Relaxed structures: R-3m Bi2Se3(0001) on F-43m BN(110)

5 cells of Bi2Se3(0001) on 8 of BN(110), with [10-10] along [001]; the film is strained by +0.5% and −1.5% in the plane and +0.7% along its normal. The learned potential PET-MAD placed the film on the substrate, for up to three pairs of terminations. DFT then relaxed up to 6 Å on each side of the interface, with the rest of the substrate held and the rest of the film rigid, and the same atoms of each slab alone.

The strained slab of R-3m Bi2Se3(0001) alone (30 Bi and 45 Se atoms), relaxed in r2SCAN+rVV10:
75
Lattice="0 7.2211 0 -10.2122 -3.6106 0 0 0 40.32" pbc="T T F"
Se -8.428 -2.713 6.886
Se -6.385 0.896 6.886
Se -2.3 0.898 6.888
Se -4.341 4.506 6.887
Se -0.258 4.509 6.886
Bi -8.429 -0.319 8.437
Bi -4.344 -0.32 8.437
Bi -6.387 3.291 8.436
Bi -2.3 3.292 8.439
Bi -0.258 6.902 8.44
Se -6.383 -1.544 10.384
Se -8.424 2.066 10.385
Se -4.342 2.067 10.383
Se -0.254 2.068 10.386
Se -2.299 5.678 10.385
Bi -8.427 -2.77 12.311
Bi -6.384 0.841 12.311
Bi -2.299 0.841 12.311
Bi -4.342 4.452 12.311
Bi -0.257 4.452 12.311
Se -8.427 -0.374 13.881
Se -4.342 -0.374 13.881
Se -6.384 3.237 13.881
Se -2.299 3.237 13.881
Se -0.257 6.847 13.881
Se -6.385 -1.542 16.644
Se -8.427 2.068 16.644
Se -4.342 2.068 16.644
Se -0.257 2.068 16.644
Se -2.3 5.679 16.644
Bi -8.427 -2.758 18.214
Bi -6.385 0.853 18.214
Bi -2.3 0.853 18.214
Bi -4.342 4.464 18.214
Bi -0.257 4.464 18.214
Se -8.427 -0.356 20.163
Se -4.342 -0.356 20.163
Se -6.385 3.254 20.163
Se -2.3 3.254 20.163
Se -0.257 6.865 20.163
Bi -6.384 -1.566 22.111
Bi -8.427 2.045 22.111
Bi -4.342 2.045 22.111
Bi -0.257 2.045 22.111
Bi -2.299 5.655 22.111
Se -8.427 -2.781 23.681
Se -6.384 0.83 23.681
Se -2.299 0.83 23.681
Se -4.342 4.44 23.681
Se -0.257 4.44 23.681
Se -8.427 -0.339 26.444
Se -4.342 -0.339 26.444
Se -6.385 3.272 26.444
Se -2.3 3.272 26.444
Se -0.257 6.882 26.444
Bi -6.385 -1.554 28.014
Bi -8.427 2.056 28.014
Bi -4.342 2.056 28.014
Bi -0.257 2.056 28.014
Bi -2.3 5.667 28.014
Se -8.422 -2.775 29.941
Se -6.38 0.835 29.941
Se -2.295 0.835 29.941
Se -4.337 4.446 29.941
Se -0.252 4.446 29.941
Bi -8.42 -0.385 31.884
Bi -4.335 -0.385 31.884
Bi -6.377 3.226 31.884
Bi -2.292 3.226 31.884
Bi -0.25 6.836 31.884
Se -6.376 -1.601 33.434
Se -8.418 2.01 33.434
Se -4.333 2.01 33.434
Se -0.249 2.01 33.434
Se -2.291 5.62 33.434
